Relaxed crystal structures

Na5NpO6 (C2/m), relaxed in r2SCAN:
{"group": "C2/m", "cell": {"a": 5.783, "b": 9.939, "c": 5.712, "beta": 110.32}, "sites": [["Na", "2a", 0, 0, 0], ["Na", "4g", 0, 0.3238, 0], ["Na", "4h", 0, 0.1667, 0.5], ["Np", "2d", 0, 0.5, 0.5], ["O", "4i", 0.2887, 0, 0.712], ["O", "8j", 0.2187, 0.3552, 0.7238]]}

Na2NpO4 (Cmmm), relaxed in r2SCAN:
{"group": "Cmmm", "cell": {"a": 9.588, "b": 6.725, "c": 3.456}, "sites": [["Np", "2a", 0, 0, 0], ["Na", "4f", 0.25, 0.25, 0.5], ["O", "4g", 0.1993, 0, 0], ["O", "4j", 0, 0.193, 0.5]]}

CuNpO4 (P21/c), relaxed in r2SCAN:
{"group": "P2_1/c", "cell": {"a": 5.426, "b": 4.961, "c": 6.165, "beta": 111.65}, "sites": [["Np", "2a", 0, 0, 0], ["Cu", "2d", 0.5, 0, 0.5], ["O", "4e", 0.1709, 0.8181, 0.3385], ["O", "4e", 0.6882, 0.7951, 0.9238]]}

HgNpO4 (Cmmm), relaxed in r2SCAN:
{"group": "Cmmm", "cell": {"a": 6.684, "b": 7.57, "c": 3.661}, "sites": [["Hg", "2a", 0, 0, 0], ["Np", "2c", 0.5, 0, 0.5], ["O", "4g", 0.3031, 0, 0], ["O", "4j", 0, 0.2606, 0.5]]}

LiNpO4 (Cmmm), relaxed in r2SCAN:
{"group": "Cmmm", "cell": {"a": 6.488, "b": 6.486, "c": 3.455}, "sites": [["Li", "2a", 0, 0, 0], ["Np", "2c", 0.5, 0, 0.5], ["O", "4h", 0.2193, 0, 0.5], ["O", "4i", 0, 0.3091, 0]]}

LiNpO4 (C2/m), no spin, relaxed in r2SCAN:
{"group": "C2/m", "cell": {"a": 6.517, "b": 6.484, "c": 3.476, "beta": 93.41}, "sites": [["Li", "2a", 0, 0, 0], ["Np", "2d", 0, 0.5, 0.5], ["O", "4h", 0, 0.2181, 0.5], ["O", "4i", 0.3085, 0, 0.0325]]}
